Relaxed structures from a DFT study of an adlayer of CH3 on Ru(10-15)

They can include metastable forms and reference structures, such as a clean host or a free molecule. Learned potentials proposed many of the starting structures, and made any amorphous part.

A slab (C6H18Ru80), relaxed in rev-vdW-DF2 with the first 40 atoms held:
104
Lattice="12.5651 0 0 -1.1695 10.7792 0 0 0 25" pbc="T T F"
Ru 6.883 0.747 6
Ru 6.591 3.442 6
Ru 6.299 6.136 6
Ru 6.006 8.831 6
Ru 0.308 0.034 6.134
Ru 0.016 2.728 6.134
Ru -0.276 5.423 6.134
Ru -0.569 8.118 6.134
Ru 4.544 1.856 6.803
Ru 4.252 4.551 6.803
Ru 3.96 7.246 6.803
Ru 3.667 9.941 6.803
Ru 10.535 1.143 6.937
Ru 10.242 3.838 6.937
Ru 9.95 6.533 6.937
Ru 9.657 9.227 6.937
Ru 2.498 0.271 7.607
Ru 2.205 2.966 7.607
Ru 1.913 5.661 7.607
Ru 1.621 8.355 7.607
Ru 8.196 2.252 7.741
Ru 7.903 4.947 7.741
Ru 7.611 7.642 7.741
Ru 7.318 10.337 7.741
Ru 0.159 1.381 8.411
Ru -0.134 4.075 8.411
Ru -0.426 6.77 8.411
Ru -0.718 9.465 8.411
Ru 6.149 0.667 8.544
Ru 5.857 3.362 8.544
Ru 5.564 6.057 8.544
Ru 5.272 8.752 8.544
Ru 10.385 2.49 9.214
Ru 10.092 5.185 9.214
Ru 9.8 7.88 9.214
Ru 9.508 10.574 9.214
Ru 3.81 1.777 9.348
Ru 3.518 4.471 9.348
Ru 3.225 7.166 9.348
Ru 2.933 9.861 9.348
Ru 8.336 0.91 9.997
Ru 8.067 3.598 10.012
Ru 7.753 6.292 10.003
Ru 7.481 8.993 10.015
Ru 1.759 0.202 10.114
Ru 1.473 2.89 10.127
Ru 1.176 5.584 10.113
Ru 0.894 8.27 10.12
Ru 5.999 2.006 10.801
Ru 5.712 4.724 10.787
Ru 5.429 7.395 10.783
Ru 5.116 10.109 10.802
Ru 11.962 1.277 10.927
Ru 11.692 3.998 10.934
Ru 11.383 6.698 10.923
Ru 11.091 9.377 10.948
Ru 3.912 0.429 11.603
Ru 3.635 3.11 11.648
Ru 3.331 5.812 11.647
Ru 3.051 8.521 11.646
Ru 9.633 2.397 11.726
Ru 9.336 5.121 11.717
Ru 9.049 7.782 11.709
Ru 8.729 10.5 11.72
Ru 1.308 4.25 12.319
Ru 0.962 6.923 12.343
Ru 0.731 9.583 12.294
Ru 7.608 0.825 12.448
Ru 1.518 1.554 12.374
Ru 7.003 6.214 12.441
Ru 7.255 3.513 12.495
Ru 6.666 8.911 12.496
Ru 11.824 2.772 13.122
Ru 11.59 5.343 13.105
Ru 11.331 8.105 13.123
Ru 11.022 10.723 13.149
Ru 4.996 4.622 13.225
Ru 4.699 7.331 13.221
Ru 5.314 1.97 13.277
Ru 4.428 9.987 13.283
H 1.935 1.486 14.322
C 1.142 0.684 14.532
C 6.409 3.463 14.627
H 7.519 3.686 14.591
C 5.816 8.762 14.633
H 6.948 8.805 14.596
C 10.489 9.047 14.825
C 4.834 0.499 14.93
C 11.465 3.877 14.921
H 10.101 10.123 14.856
H 0.549 10.612 14.93
H 4.107 1.351 14.991
H 5.597 7.725 15.049
H 9.576 8.457 15.008
H 3 10.389 15.031
H 5.955 4.417 15.055
H 11.425 5.016 15.071
H 0.541 1.135 15.339
H 10.497 3.518 15.307
H 6.3 2.701 15.416
H 5.537 9.467 15.432
H -0.275 3.578 15.588
H 11.201 8.953 15.661
H 5.513 0.554 15.793

A slab (C6H18Ru80), relaxed in rev-vdW-DF2 with the first 40 atoms held:
104
Lattice="12.5651 0 0 -1.1695 10.7792 0 0 0 25" pbc="T T F"
Ru 6.883 0.747 6
Ru 6.591 3.442 6
Ru 6.299 6.136 6
Ru 6.006 8.831 6
Ru 0.308 0.034 6.134
Ru 0.016 2.728 6.134
Ru -0.276 5.423 6.134
Ru -0.569 8.118 6.134
Ru 4.544 1.856 6.803
Ru 4.252 4.551 6.803
Ru 3.96 7.246 6.803
Ru 3.667 9.941 6.803
Ru 10.535 1.143 6.937
Ru 10.242 3.838 6.937
Ru 9.95 6.533 6.937
Ru 9.657 9.227 6.937
Ru 2.498 0.271 7.607
Ru 2.205 2.966 7.607
Ru 1.913 5.661 7.607
Ru 1.621 8.355 7.607
Ru 8.196 2.252 7.741
Ru 7.903 4.947 7.741
Ru 7.611 7.642 7.741
Ru 7.318 10.337 7.741
Ru 0.159 1.381 8.411
Ru -0.134 4.075 8.411
Ru -0.426 6.77 8.411
Ru -0.718 9.465 8.411
Ru 6.149 0.667 8.544
Ru 5.857 3.362 8.544
Ru 5.564 6.057 8.544
Ru 5.272 8.752 8.544
Ru 10.385 2.49 9.214
Ru 10.092 5.185 9.214
Ru 9.8 7.88 9.214
Ru 9.508 10.574 9.214
Ru 3.81 1.777 9.348
Ru 3.518 4.471 9.348
Ru 3.225 7.166 9.348
Ru 2.933 9.861 9.348
Ru 8.349 0.905 10.014
Ru 8.054 3.598 10.008
Ru 7.76 6.294 10.008
Ru 7.47 8.991 10.016
Ru 1.764 0.19 10.12
Ru 1.463 2.884 10.113
Ru 1.181 5.58 10.12
Ru 0.882 8.275 10.117
Ru 5.996 2.017 10.785
Ru 5.72 4.699 10.789
Ru 5.415 7.412 10.789
Ru 5.137 10.087 10.79
Ru 11.973 1.312 10.931
Ru 11.691 3.981 10.928
Ru 11.388 6.707 10.934
Ru 11.104 9.369 10.937
Ru 3.934 0.445 11.632
Ru 3.632 3.115 11.626
Ru 3.35 5.826 11.63
Ru 3.042 8.505 11.645
Ru 9.636 2.408 11.723
Ru 9.349 5.099 11.701
Ru 9.043 7.795 11.724
Ru 8.754 10.499 11.718
Ru 1.594 1.548 12.325
Ru 1.308 4.216 12.323
Ru 0.985 6.912 12.334
Ru 0.691 9.626 12.335
Ru 6.982 6.218 12.448
Ru 7.574 0.799 12.451
Ru 7.255 3.509 12.519
Ru 6.659 8.898 12.485
Ru 12.177 0.006 13.086
Ru 11.606 5.299 13.083
Ru 11.342 8.046 13.125
Ru 4.966 4.63 13.243
Ru 4.421 10.001 13.247
Ru 5.281 1.945 13.28
Ru 11.95 2.661 13.27
Ru 4.731 7.364 13.282
C 7.813 3.614 14.596
H 8.509 2.785 14.803
H 8.33 4.568 14.786
H 12.2 0.099 15.027
C 5.421 0.667 15.016
C 11.969 1.228 14.964
C 11.705 4.08 14.963
H 11.708 5.233 15.022
C 4.852 6.089 15.018
C 10.336 7.937 14.956
H 9.836 6.968 15.103
H 9.593 8.74 15.07
H 4.981 4.966 15.208
H 4.474 10.341 15.221
H 6.949 3.533 15.274
H 10.982 1.33 15.442
H 4.434 0.849 15.477
H 10.773 3.783 15.468
H 3.879 6.334 15.481
H 6.222 1.179 15.574
H 0.19 1.638 15.612
H 0.011 3.842 15.589
H 5.683 6.535 15.587
H 11.146 8.059 15.7

A slab (C6H18Ru80), relaxed in rev-vdW-DF2 with the first 40 atoms held:
104
Lattice="12.5651 0 0 -1.1695 10.7792 0 0 0 25" pbc="T T F"
Ru 6.883 0.747 6
Ru 6.591 3.442 6
Ru 6.299 6.136 6
Ru 6.006 8.831 6
Ru 0.308 0.034 6.134
Ru 0.016 2.728 6.134
Ru -0.276 5.423 6.134
Ru -0.569 8.118 6.134
Ru 4.544 1.856 6.803
Ru 4.252 4.551 6.803
Ru 3.96 7.246 6.803
Ru 3.667 9.941 6.803
Ru 10.535 1.143 6.937
Ru 10.242 3.838 6.937
Ru 9.95 6.533 6.937
Ru 9.657 9.227 6.937
Ru 2.498 0.271 7.607
Ru 2.205 2.966 7.607
Ru 1.913 5.661 7.607
Ru 1.621 8.355 7.607
Ru 8.196 2.252 7.741
Ru 7.903 4.947 7.741
Ru 7.611 7.642 7.741
Ru 7.318 10.337 7.741
Ru 0.159 1.381 8.411
Ru -0.134 4.075 8.411
Ru -0.426 6.77 8.411
Ru -0.718 9.465 8.411
Ru 6.149 0.667 8.544
Ru 5.857 3.362 8.544
Ru 5.564 6.057 8.544
Ru 5.272 8.752 8.544
Ru 10.385 2.49 9.214
Ru 10.092 5.185 9.214
Ru 9.8 7.88 9.214
Ru 9.508 10.574 9.214
Ru 3.81 1.777 9.348
Ru 3.518 4.471 9.348
Ru 3.225 7.166 9.348
Ru 2.933 9.861 9.348
Ru 8.347 0.91 10.015
Ru 8.052 3.599 10.017
Ru 7.765 6.294 10.011
Ru 7.468 8.989 10.017
Ru 1.769 0.194 10.117
Ru 1.466 2.882 10.11
Ru 1.183 5.587 10.118
Ru 0.887 8.269 10.111
Ru 5.986 2.016 10.782
Ru 5.702 4.7 10.795
Ru 5.427 7.417 10.777
Ru 5.13 10.095 10.779
Ru 11.972 1.296 10.94
Ru 11.676 4.001 10.942
Ru 11.384 6.689 10.939
Ru 11.095 9.376 10.944
Ru 3.946 0.455 11.638
Ru 3.623 3.106 11.606
Ru 3.342 5.808 11.642
Ru 3.045 8.521 11.647
Ru 9.612 2.41 11.73
Ru 9.339 5.103 11.707
Ru 9.057 7.802 11.707
Ru 8.742 10.489 11.724
Ru 1.293 4.263 12.305
Ru 0.726 9.587 12.309
Ru 1.551 1.527 12.359
Ru 0.969 6.916 12.35
Ru 7.581 0.821 12.454
Ru 7.264 3.466 12.467
Ru 6.965 6.2 12.485
Ru 6.675 8.94 12.459
Ru 11.872 2.674 13.149
Ru 11.644 5.282 13.126
Ru 11.344 8.116 13.125
Ru 10.997 10.709 13.148
Ru 4.702 7.329 13.218
Ru 4.418 10.028 13.243
Ru 5.031 4.663 13.269
Ru 5.304 1.94 13.369
H 1.918 1.533 14.441
C 0.798 1.436 14.52
H 7.223 6.363 14.546
C 6.111 6.125 14.614
H 10.784 3.093 14.85
C 10.921 4.226 14.808
C 10.397 8.984 14.804
H 10.016 10.06 14.841
C 4.427 3.183 14.939
H 3.91 4.201 14.867
H 9.887 4.592 14.924
H 9.468 8.402 14.919
H 5.659 7.086 15.032
H 0.644 0.525 15.132
C 5.658 0.584 15.059
H 0.478 2.305 15.129
H 3.558 2.53 15.117
H 4.862 10.262 15.103
H 6.044 5.391 15.434
H 6.494 1.092 15.565
H 4.762 0.596 15.698
H 11.543 4.503 15.676
H 11.063 8.851 15.673
H 5.065 3.204 15.835

A slab (C8H24Ru80), relaxed in rev-vdW-DF2 with the first 40 atoms held:
112
Lattice="12.5651 0 0 -1.1695 10.7792 0 0 0 25" pbc="T T F"
Ru 6.883 0.747 6
Ru 6.591 3.442 6
Ru 6.299 6.136 6
Ru 6.006 8.831 6
Ru 0.308 0.034 6.134
Ru 0.016 2.728 6.134
Ru -0.276 5.423 6.134
Ru -0.569 8.118 6.134
Ru 4.544 1.856 6.803
Ru 4.252 4.551 6.803
Ru 3.96 7.246 6.803
Ru 3.667 9.941 6.803
Ru 10.535 1.143 6.937
Ru 10.242 3.838 6.937
Ru 9.95 6.533 6.937
Ru 9.657 9.227 6.937
Ru 2.498 0.271 7.607
Ru 2.205 2.966 7.607
Ru 1.913 5.661 7.607
Ru 1.621 8.355 7.607
Ru 8.196 2.252 7.741
Ru 7.903 4.947 7.741
Ru 7.611 7.642 7.741
Ru 7.318 10.337 7.741
Ru 0.159 1.381 8.411
Ru -0.134 4.075 8.411
Ru -0.426 6.77 8.411
Ru -0.718 9.465 8.411
Ru 6.149 0.667 8.544
Ru 5.857 3.362 8.544
Ru 5.564 6.057 8.544
Ru 5.272 8.752 8.544
Ru 10.385 2.49 9.214
Ru 10.092 5.185 9.214
Ru 9.8 7.88 9.214
Ru 9.508 10.574 9.214
Ru 3.81 1.777 9.348
Ru 3.518 4.471 9.348
Ru 3.225 7.166 9.348
Ru 2.933 9.861 9.348
Ru 8.348 0.903 10.017
Ru 8.049 3.595 10.008
Ru 7.769 6.292 10.012
Ru 7.464 8.986 10.006
Ru 1.769 0.184 10.13
Ru 1.468 2.877 10.114
Ru 1.19 5.578 10.126
Ru 0.883 8.278 10.119
Ru 5.997 2.013 10.785
Ru 5.716 4.699 10.776
Ru 5.404 7.404 10.791
Ru 5.117 10.095 10.789
Ru 11.981 1.327 10.943
Ru 11.664 3.99 10.919
Ru 11.388 6.692 10.941
Ru 11.104 9.37 10.926
Ru 3.623 3.132 11.618
Ru 3.363 5.832 11.622
Ru 3.038 8.51 11.618
Ru 3.952 0.437 11.657
Ru 9.623 2.412 11.724
Ru 9.328 5.088 11.702
Ru 9.052 7.809 11.711
Ru 8.743 10.485 11.726
Ru 1.623 1.533 12.31
Ru 0.673 9.609 12.338
Ru 7.595 0.828 12.447
Ru 1.259 4.2 12.351
Ru 0.959 6.91 12.364
Ru 6.705 8.941 12.441
Ru 7.27 3.5 12.456
Ru 6.975 6.203 12.498
Ru 12.191 0.004 13.093
Ru 11.597 5.303 13.098
Ru 11.3 8.082 13.128
Ru 11.879 2.611 13.228
Ru 4.987 4.6 13.225
Ru 5.31 1.884 13.344
Ru 4.79 7.287 13.27
Ru 4.416 10.023 13.325
C 0.953 5.578 14.277
H 1.701 4.749 14.418
H 7.419 6.354 14.414
H 1.553 6.53 14.36
H 10.316 4.87 14.599
H 9.832 3.218 14.727
C 10.756 3.819 14.69
C 6.37 6.748 14.692
H 3.511 7.467 14.811
C 3.744 8.582 14.848
C 4.536 3.219 14.942
H 4.014 4.238 14.939
H 2.73 9.02 14.902
H 0.002 0.234 15.026
C 6.062 0.79 15.04
C 12.136 1.296 14.966
C 10.419 8.068 15.026
H 5.371 10.532 14.993
H 3.687 2.542 15.146
H 9.778 7.182 15.15
H 0.304 5.564 15.171
H 6.609 7.687 15.22
H 9.825 8.968 15.242
H 6.933 1.391 15.353
H 6.009 6.001 15.419
H 11.201 1.28 15.544
H 0.346 1.863 15.509
H 11.295 3.776 15.648
H 11.274 8.01 15.727
H 5.316 0.757 15.849
H 5.234 3.229 15.79
H 4.296 8.755 15.782

A slab (C8H24Ru80), relaxed in rev-vdW-DF2 with the first 40 atoms held:
112
Lattice="12.5651 0 0 -1.1695 10.7792 0 0 0 25" pbc="T T F"
Ru 6.883 0.747 6
Ru 6.591 3.442 6
Ru 6.299 6.136 6
Ru 6.006 8.831 6
Ru 0.308 0.034 6.134
Ru 0.016 2.728 6.134
Ru -0.276 5.423 6.134
Ru -0.569 8.118 6.134
Ru 4.544 1.856 6.803
Ru 4.252 4.551 6.803
Ru 3.96 7.246 6.803
Ru 3.667 9.941 6.803
Ru 10.535 1.143 6.937
Ru 10.242 3.838 6.937
Ru 9.95 6.533 6.937
Ru 9.657 9.227 6.937
Ru 2.498 0.271 7.607
Ru 2.205 2.966 7.607
Ru 1.913 5.661 7.607
Ru 1.621 8.355 7.607
Ru 8.196 2.252 7.741
Ru 7.903 4.947 7.741
Ru 7.611 7.642 7.741
Ru 7.318 10.337 7.741
Ru 0.159 1.381 8.411
Ru -0.134 4.075 8.411
Ru -0.426 6.77 8.411
Ru -0.718 9.465 8.411
Ru 6.149 0.667 8.544
Ru 5.857 3.362 8.544
Ru 5.564 6.057 8.544
Ru 5.272 8.752 8.544
Ru 10.385 2.49 9.214
Ru 10.092 5.185 9.214
Ru 9.8 7.88 9.214
Ru 9.508 10.574 9.214
Ru 3.81 1.777 9.348
Ru 3.518 4.471 9.348
Ru 3.225 7.166 9.348
Ru 2.933 9.861 9.348
Ru 8.355 0.904 10.009
Ru 8.047 3.592 10.004
Ru 7.769 6.296 10.003
Ru 7.461 8.991 10.004
Ru 1.769 0.189 10.132
Ru 1.468 2.875 10.122
Ru 1.196 5.582 10.124
Ru 0.885 8.275 10.114
Ru 6.002 2.021 10.794
Ru 5.706 4.694 10.789
Ru 5.416 7.415 10.791
Ru 5.122 10.086 10.789
Ru 11.659 3.996 10.92
Ru 11.389 6.691 10.946
Ru 11.092 9.372 10.939
Ru 11.974 1.304 10.955
Ru 3.938 0.426 11.647
Ru 3.617 3.133 11.624
Ru 3.376 5.816 11.634
Ru 3.033 8.514 11.624
Ru 9.632 2.423 11.716
Ru 9.321 5.091 11.704
Ru 9.04 7.812 11.703
Ru 8.749 10.488 11.706
Ru 1.594 1.53 12.315
Ru 1.263 4.208 12.338
Ru 0.687 9.601 12.319
Ru 7.298 3.526 12.443
Ru 0.967 6.909 12.361
Ru 6.709 8.918 12.444
Ru 7.556 0.824 12.49
Ru 6.971 6.213 12.487
Ru 11.594 5.312 13.104
Ru 11.309 8.125 13.124
Ru 11.873 2.646 13.215
Ru 11.033 10.741 13.165
Ru 5.322 1.892 13.264
Ru 4.995 4.636 13.299
Ru 4.753 7.294 13.262
Ru 4.393 10.023 13.301
C 0.941 5.592 14.278
H 1.678 4.751 14.399
H 1.558 6.534 14.356
H 7.914 0.865 14.506
H 7.349 6.254 14.519
C 6.78 0.868 14.641
H 10.348 4.881 14.625
C 6.217 6.244 14.64
C 10.789 3.825 14.713
H 9.277 8.279 14.733
C 10.176 8.921 14.724
H 9.744 9.961 14.737
H 9.863 3.227 14.767
H 4.018 2.172 14.874
C 4.394 3.239 14.894
H 3.48 7.544 14.858
C 3.732 8.65 14.868
H 2.731 9.111 14.941
H 0.433 0.447 14.981
C -0.079 1.462 14.951
H 3.452 3.804 15.021
H 5.397 10.665 15.134
H 6.005 5.279 15.159
H 0.311 5.582 15.187
H 0.733 2.114 15.319
H 6.608 1.645 15.404
H 6.015 7.048 15.369
H 10.77 8.787 15.645
H 11.668 1.433 15.685
H 11.338 3.79 15.666
H 5.024 3.356 15.789
H 4.312 8.829 15.787

A slab (C8H24Ru80), relaxed in rev-vdW-DF2 with the first 40 atoms held:
112
Lattice="12.5651 0 0 -1.1695 10.7792 0 0 0 25" pbc="T T F"
Ru 6.883 0.747 6
Ru 6.591 3.442 6
Ru 6.299 6.136 6
Ru 6.006 8.831 6
Ru 0.308 0.034 6.134
Ru 0.016 2.728 6.134
Ru -0.276 5.423 6.134
Ru -0.569 8.118 6.134
Ru 4.544 1.856 6.803
Ru 4.252 4.551 6.803
Ru 3.96 7.246 6.803
Ru 3.667 9.941 6.803
Ru 10.535 1.143 6.937
Ru 10.242 3.838 6.937
Ru 9.95 6.533 6.937
Ru 9.657 9.227 6.937
Ru 2.498 0.271 7.607
Ru 2.205 2.966 7.607
Ru 1.913 5.661 7.607
Ru 1.621 8.355 7.607
Ru 8.196 2.252 7.741
Ru 7.903 4.947 7.741
Ru 7.611 7.642 7.741
Ru 7.318 10.337 7.741
Ru 0.159 1.381 8.411
Ru -0.134 4.075 8.411
Ru -0.426 6.77 8.411
Ru -0.718 9.465 8.411
Ru 6.149 0.667 8.544
Ru 5.857 3.362 8.544
Ru 5.564 6.057 8.544
Ru 5.272 8.752 8.544
Ru 10.385 2.49 9.214
Ru 10.092 5.185 9.214
Ru 9.8 7.88 9.214
Ru 9.508 10.574 9.214
Ru 3.81 1.777 9.348
Ru 3.518 4.471 9.348
Ru 3.225 7.166 9.348
Ru 2.933 9.861 9.348
Ru 8.353 0.907 10.018
Ru 8.042 3.598 10.015
Ru 7.763 6.296 10.01
Ru 7.466 8.98 10.017
Ru 1.77 0.186 10.116
Ru 1.463 2.883 10.102
Ru 1.19 5.579 10.12
Ru 0.882 8.272 10.112
Ru 5.988 2.025 10.778
Ru 5.714 4.701 10.791
Ru 5.409 7.399 10.791
Ru 5.111 10.097 10.791
Ru 11.671 3.998 10.921
Ru 11.391 6.694 10.948
Ru 11.978 1.318 10.962
Ru 11.103 9.373 10.953
Ru 3.96 0.443 11.644
Ru 3.622 3.122 11.602
Ru 3.345 5.817 11.646
Ru 3.042 8.514 11.61
Ru 9.63 2.436 11.713
Ru 9.342 5.095 11.688
Ru 9.065 7.79 11.701
Ru 8.724 10.479 11.758
Ru 1.629 1.54 12.303
Ru 1.27 4.207 12.317
Ru 0.968 6.905 12.332
Ru 0.699 9.607 12.334
Ru 7.601 0.824 12.463
Ru 7.259 3.477 12.463
Ru 6.958 6.194 12.49
Ru 6.681 8.941 12.475
Ru 12.276 0.014 13.12
Ru 11.629 5.295 13.114
Ru 11.36 8.052 13.14
Ru 11.938 2.659 13.238
Ru 5.02 4.648 13.265
Ru 4.703 7.307 13.27
Ru 4.338 10.041 13.334
Ru 5.274 1.915 13.352
C 7.798 10.37 13.866
H 8.911 10.437 14.015
H 8.548 0.47 14.421
H 7.491 9.444 14.429
C 6.214 6.106 14.627
H 7.335 6.263 14.551
H 3.727 4.17 14.734
H 10.45 4.962 14.704
H 3.235 7.495 14.661
C 4.265 3.167 14.849
H 9.981 3.302 14.832
C 10.898 3.91 14.759
C 3.553 8.585 14.78
H 2.562 9.077 14.808
H 3.398 2.486 14.921
H 0.115 0.286 15.044
C 12.241 1.345 14.979
H 9.607 7.298 15.047
C 10.474 7.976 15.04
C 5.807 0.779 15.107
H 5.147 10.541 15.107
H 5.84 7.004 15.176
H 6.095 5.24 15.306
H 10.16 8.963 15.413
H 6.612 1.421 15.502
H 0.459 1.925 15.495
H 11.322 1.337 15.585
H 11.475 3.871 15.694
H 11.263 7.578 15.703
H 4.98 0.722 15.831
H 4.815 3.191 15.801
H 4.056 8.684 15.754

A slab (C8H24Ru80), relaxed in rev-vdW-DF2 with the first 40 atoms held:
112
Lattice="12.5651 0 0 -1.1695 10.7792 0 0 0 25" pbc="T T F"
Ru 6.883 0.747 6
Ru 6.591 3.442 6
Ru 6.299 6.136 6
Ru 6.006 8.831 6
Ru 0.308 0.034 6.134
Ru 0.016 2.728 6.134
Ru -0.276 5.423 6.134
Ru -0.569 8.118 6.134
Ru 4.544 1.856 6.803
Ru 4.252 4.551 6.803
Ru 3.96 7.246 6.803
Ru 3.667 9.941 6.803
Ru 10.535 1.143 6.937
Ru 10.242 3.838 6.937
Ru 9.95 6.533 6.937
Ru 9.657 9.227 6.937
Ru 2.498 0.271 7.607
Ru 2.205 2.966 7.607
Ru 1.913 5.661 7.607
Ru 1.621 8.355 7.607
Ru 8.196 2.252 7.741
Ru 7.903 4.947 7.741
Ru 7.611 7.642 7.741
Ru 7.318 10.337 7.741
Ru 0.159 1.381 8.411
Ru -0.134 4.075 8.411
Ru -0.426 6.77 8.411
Ru -0.718 9.465 8.411
Ru 6.149 0.667 8.544
Ru 5.857 3.362 8.544
Ru 5.564 6.057 8.544
Ru 5.272 8.752 8.544
Ru 10.385 2.49 9.214
Ru 10.092 5.185 9.214
Ru 9.8 7.88 9.214
Ru 9.508 10.574 9.214
Ru 3.81 1.777 9.348
Ru 3.518 4.471 9.348
Ru 3.225 7.166 9.348
Ru 2.933 9.861 9.348
Ru 8.355 0.906 10.005
Ru 8.046 3.593 10.002
Ru 7.768 6.3 10.001
Ru 7.459 8.989 9.998
Ru 1.768 0.185 10.133
Ru 1.472 2.878 10.117
Ru 1.191 5.58 10.126
Ru 0.884 8.277 10.119
Ru 6 2.022 10.79
Ru 5.71 4.698 10.797
Ru 5.412 7.417 10.794
Ru 5.126 10.091 10.793
Ru 11.98 1.325 10.941
Ru 11.661 3.987 10.92
Ru 11.389 6.692 10.94
Ru 11.101 9.368 10.925
Ru 3.623 3.123 11.628
Ru 3.368 5.814 11.628
Ru 3.037 8.506 11.626
Ru 3.942 0.425 11.654
Ru 9.628 2.419 11.716
Ru 9.318 5.092 11.7
Ru 9.048 7.816 11.715
Ru 8.749 10.484 11.715
Ru 1.609 1.528 12.316
Ru 1.262 4.198 12.347
Ru 0.673 9.603 12.338
Ru 7.303 3.517 12.441
Ru 0.956 6.911 12.365
Ru 6.724 8.911 12.44
Ru 7.552 0.818 12.497
Ru 6.967 6.208 12.489
Ru 11.592 5.301 13.095
Ru 11.299 8.081 13.128
Ru 11.018 10.777 13.091
Ru 11.872 2.607 13.227
Ru 5.287 1.905 13.292
Ru 5.022 4.66 13.27
Ru 4.729 7.309 13.268
Ru 4.413 10.061 13.286
C 0.935 5.576 14.28
H 1.678 4.742 14.414
H 1.542 6.525 14.36
H 7.952 0.859 14.535
C 6.828 0.725 14.645
H 10.326 4.871 14.607
C 6.262 6.125 14.634
H 7.385 6.26 14.556
H 9.833 3.222 14.742
C 10.76 3.818 14.695
C 4.379 3.136 14.881
H 3.791 4.101 14.873
H 3.394 7.604 14.883
C 3.792 8.659 14.879
H -0.019 0.224 15.029
C 12.114 1.286 14.966
H 3.575 2.38 14.968
C 10.422 8.066 15.029
H 2.861 9.256 14.953
H 6.497 1.597 15.244
H 0.295 5.565 15.181
H 5.915 6.99 15.236
H 9.785 7.175 15.153
H 9.821 8.962 15.246
H 6.128 5.216 15.255
H 5.547 10.607 15.282
H 11.175 1.27 15.539
H 0.319 1.853 15.514
H 11.304 3.775 15.651
H 11.276 8.01 15.73
H 5.002 3.139 15.789
H 4.404 8.786 15.786

A slab (C10H30Ru80), relaxed in rev-vdW-DF2 with the first 40 atoms held:
120
Lattice="12.5651 0 0 -1.1695 10.7792 0 0 0 25" pbc="T T F"
Ru 6.883 0.747 6
Ru 6.591 3.442 6
Ru 6.299 6.136 6
Ru 6.006 8.831 6
Ru 0.308 0.034 6.134
Ru 0.016 2.728 6.134
Ru -0.276 5.423 6.134
Ru -0.569 8.118 6.134
Ru 4.544 1.856 6.803
Ru 4.252 4.551 6.803
Ru 3.96 7.246 6.803
Ru 3.667 9.941 6.803
Ru 10.535 1.143 6.937
Ru 10.242 3.838 6.937
Ru 9.95 6.533 6.937
Ru 9.657 9.227 6.937
Ru 2.498 0.271 7.607
Ru 2.205 2.966 7.607
Ru 1.913 5.661 7.607
Ru 1.621 8.355 7.607
Ru 8.196 2.252 7.741
Ru 7.903 4.947 7.741
Ru 7.611 7.642 7.741
Ru 7.318 10.337 7.741
Ru 0.159 1.381 8.411
Ru -0.134 4.075 8.411
Ru -0.426 6.77 8.411
Ru -0.718 9.465 8.411
Ru 6.149 0.667 8.544
Ru 5.857 3.362 8.544
Ru 5.564 6.057 8.544
Ru 5.272 8.752 8.544
Ru 10.385 2.49 9.214
Ru 10.092 5.185 9.214
Ru 9.8 7.88 9.214
Ru 9.508 10.574 9.214
Ru 3.81 1.777 9.348
Ru 3.518 4.471 9.348
Ru 3.225 7.166 9.348
Ru 2.933 9.861 9.348
Ru 8.349 0.907 10.012
Ru 8.046 3.594 10.004
Ru 7.764 6.292 10.008
Ru 7.468 8.981 10.012
Ru 1.768 0.186 10.123
Ru 1.47 2.882 10.113
Ru 1.197 5.582 10.118
Ru 0.881 8.28 10.107
Ru 5.989 2.023 10.79
Ru 5.717 4.699 10.792
Ru 5.408 7.404 10.788
Ru 5.11 10.093 10.794
Ru 11.977 1.317 10.945
Ru 11.667 3.988 10.924
Ru 11.388 6.692 10.938
Ru 11.1 9.372 10.933
Ru 3.949 0.437 11.644
Ru 3.628 3.132 11.607
Ru 3.36 5.825 11.623
Ru 3.032 8.511 11.602
Ru 9.642 2.432 11.708
Ru 9.333 5.087 11.699
Ru 9.065 7.786 11.703
Ru 8.716 10.483 11.758
Ru 1.613 1.549 12.306
Ru 1.28 4.2 12.333
Ru 0.965 6.922 12.345
Ru 0.682 9.597 12.33
Ru 7.577 0.804 12.452
Ru 7.267 3.481 12.511
Ru 6.959 6.223 12.48
Ru 6.691 8.937 12.468
Ru 12.262 0.001 13.103
Ru 11.627 5.308 13.098
Ru 11.31 8.077 13.132
Ru 11.939 2.617 13.245
Ru 4.734 7.29 13.25
Ru 5.227 1.86 13.333
Ru 4.968 4.646 13.262
Ru 4.336 10.017 13.329
C 7.791 10.364 13.872
H 8.9 10.454 14.027
C 0.942 5.67 14.281
H 1.577 6.609 14.281
H 8.514 0.442 14.433
H 1.67 4.831 14.435
H 7.503 9.426 14.425
H 7.307 6.332 14.494
C 7.809 3.485 14.588
C 6.176 6.332 14.641
H 3.706 4.157 14.742
H 8.412 2.595 14.824
C 4.234 3.147 14.825
C 11.099 3.876 14.835
H 8.413 4.381 14.781
H 10.626 4.915 14.801
H 3.41 7.448 14.755
C 3.633 8.563 14.822
H 3.365 2.468 14.899
H 2.616 8.992 14.869
H 0.132 0.223 15.006
C 12.294 1.301 14.973
C 5.774 0.743 15.099
H 10.229 3.254 15.078
H 9.731 7.203 15.13
C 10.469 8.016 15.053
H 5.13 10.513 15.106
H 5.962 5.368 15.158
H 0.347 5.747 15.205
H 6.938 3.492 15.255
H 6.016 7.129 15.388
H 10.002 8.957 15.38
H 6.568 1.393 15.497
H 0.547 1.838 15.48
H 11.396 1.307 15.61
H 11.809 3.881 15.676
H 11.329 7.798 15.716
H 4.945 0.673 15.819
H 4.793 3.156 15.773
H 4.159 8.714 15.777
